Relaxed structures: P-6m2 ZrTe(10-10) on P63/mmc Ru(0001)

5 cells of ZrTe(10-10) on 12 of Ru(0001), with [1-21-3] along [11-20]; the film is strained by +3.9% and −0.6% in the plane and −1.2% along its normal. The learned potential PET-MAD placed the film on the substrate, for up to three pairs of terminations. DFT then relaxed up to 6 Å on each side of the interface, with the rest of the substrate held and the rest of the film rigid, and the same atoms of each slab alone.

The interface (72 Ru, 20 Te and 20 Zr atoms), relaxed in r2SCAN+rVV10:
112
Lattice="5.3983 0 0 -2.6992 14.0253 0 0 0 38.4" pbc="T T F"
Ru 0.001 1.557 7.621
Ru 2.7 1.557 7.621
Ru 1.35 3.895 7.621
Ru 4.05 3.895 7.621
Ru 0.001 6.232 7.621
Ru 2.7 6.232 7.621
Ru -1.349 8.57 7.621
Ru 1.35 8.57 7.621
Ru 0.001 10.907 7.621
Ru 2.7 10.907 7.621
Ru -1.349 13.245 7.621
Ru 1.35 13.245 7.621
Ru 1.35 0.779 9.673
Ru 4.049 0.779 9.673
Ru 0 3.117 9.673
Ru 2.699 3.117 9.673
Ru 1.35 5.455 9.673
Ru 4.049 5.455 9.673
Ru 0 7.792 9.673
Ru 2.699 7.792 9.673
Ru -1.349 10.13 9.673
Ru 1.35 10.13 9.673
Ru 0 12.467 9.673
Ru 2.699 12.467 9.673
Ru -0.001 1.557 11.825
Ru 2.699 1.557 11.825
Ru 1.349 3.895 11.825
Ru 4.048 3.895 11.825
Ru -0.001 6.232 11.825
Ru 2.699 6.232 11.825
Ru -1.35 8.57 11.825
Ru 1.349 8.57 11.825
Ru -0.001 10.907 11.825
Ru 2.698 10.907 11.825
Ru -1.35 13.245 11.825
Ru 1.349 13.245 11.825
Ru 1.359 0.786 13.974
Ru 4.043 0.786 13.974
Ru 0.001 3.124 13.971
Ru 2.701 3.12 13.956
Ru 1.36 5.463 13.957
Ru 4.043 5.462 13.958
Ru 0.002 7.808 13.968
Ru 2.7 7.802 13.96
Ru -1.35 10.142 13.971
Ru 1.355 10.143 13.97
Ru 0.002 12.473 13.971
Ru 2.7 12.479 13.985
Ru 0.002 6.216 16.042
Ru 0.003 1.546 16.091
Ru 2.7 1.581 16.112
Ru 1.372 3.904 16.079
Ru 4.032 3.904 16.078
Ru 2.703 6.247 16.07
Ru -1.372 8.574 16.079
Ru 1.377 8.572 16.077
Ru 0.002 10.898 16.092
Ru 2.703 10.909 16.107
Ru -1.345 13.257 16.121
Ru 1.349 13.257 16.117
Ru 0.004 7.791 18.047
Ru 0.004 3.117 18.075
Ru 1.326 5.462 18.124
Ru 4.079 5.459 18.128
Ru 0.002 12.443 18.13
Ru 1.33 0.776 18.186
Ru 4.071 0.775 18.18
Ru 2.702 3.127 18.168
Ru 2.701 7.805 18.167
Ru -1.335 10.124 18.173
Ru 1.348 10.122 18.162
Ru 2.7 12.507 18.169
Te 2.697 5.345 20.42
Te 2.688 11.012 20.403
Te 0.002 13.773 20.422
Te -0.006 8.183 20.549
Te -0.017 2.59 20.553
Zr -0.003 5.388 21.441
Zr -0.009 10.969 21.404
Zr 2.7 13.824 21.395
Zr 2.682 2.556 21.471
Zr 2.693 8.175 21.46
Te 4.046 1.155 23.648
Te 1.341 9.599 23.642
Te -1.358 12.391 23.62
Te 1.347 3.982 23.655
Te 4.035 6.772 23.652
Zr 1.344 1.167 24.702
Zr 4.044 3.968 24.713
Zr 1.34 6.786 24.709
Zr -1.356 9.59 24.702
Zr 1.342 12.388 24.705
Te -0.006 2.573 26.878
Te 2.693 5.378 26.878
Te -0.006 8.183 26.878
Te 2.693 10.988 26.878
Te -0.006 13.793 26.878
Zr 2.693 2.572 27.957
Zr -0.007 5.377 27.957
Zr 2.693 8.182 27.957
Zr -0.007 10.987 27.957
Zr 2.693 13.792 27.957
Te 4.046 1.176 30.168
Te 1.347 3.981 30.168
Te 4.046 6.786 30.168
Te 1.347 9.591 30.168
Te -1.352 12.396 30.168
Zr 1.348 1.174 30.766
Zr 4.047 3.979 30.766
Zr 1.348 6.785 30.766
Zr -1.351 9.59 30.766
Zr 1.348 12.395 30.766

The strained slab of P-6m2 ZrTe(10-10) alone (20 Te and 20 Zr atoms), relaxed in r2SCAN+rVV10:
40
Lattice="5.3983 0 0 -2.6992 14.0253 0 0 0 24" pbc="T T F"
Te -0.013 2.572 6.772
Te 2.686 5.378 6.772
Te -0.013 8.183 6.772
Te 2.686 10.988 6.772
Te -0.013 13.793 6.772
Zr 2.686 2.572 7.973
Zr -0.013 5.377 7.973
Zr 2.686 8.182 7.973
Zr -0.013 10.987 7.973
Zr 2.686 13.792 7.973
Te 4.037 1.171 10.13
Te 1.338 3.976 10.13
Te 4.037 6.781 10.13
Te 1.338 9.586 10.13
Te -1.361 12.391 10.13
Zr 1.338 1.171 11.185
Zr 4.037 3.976 11.185
Zr 1.338 6.781 11.185
Zr -1.361 9.586 11.185
Zr 1.338 12.391 11.185
Te -0.01 2.575 13.365
Te 2.689 5.38 13.365
Te -0.01 8.185 13.365
Te 2.689 10.99 13.365
Te -0.01 13.795 13.365
Zr 2.688 2.574 14.444
Zr -0.011 5.379 14.444
Zr 2.688 8.184 14.444
Zr -0.011 10.989 14.444
Zr 2.688 13.794 14.444
Te 4.042 1.178 16.655
Te 1.343 3.983 16.655
Te 4.042 6.788 16.655
Te 1.343 9.593 16.655
Te -1.356 12.398 16.655
Zr 1.344 1.176 17.253
Zr 4.043 3.982 17.253
Zr 1.344 6.787 17.253
Zr -1.355 9.592 17.253
Zr 1.344 12.397 17.253
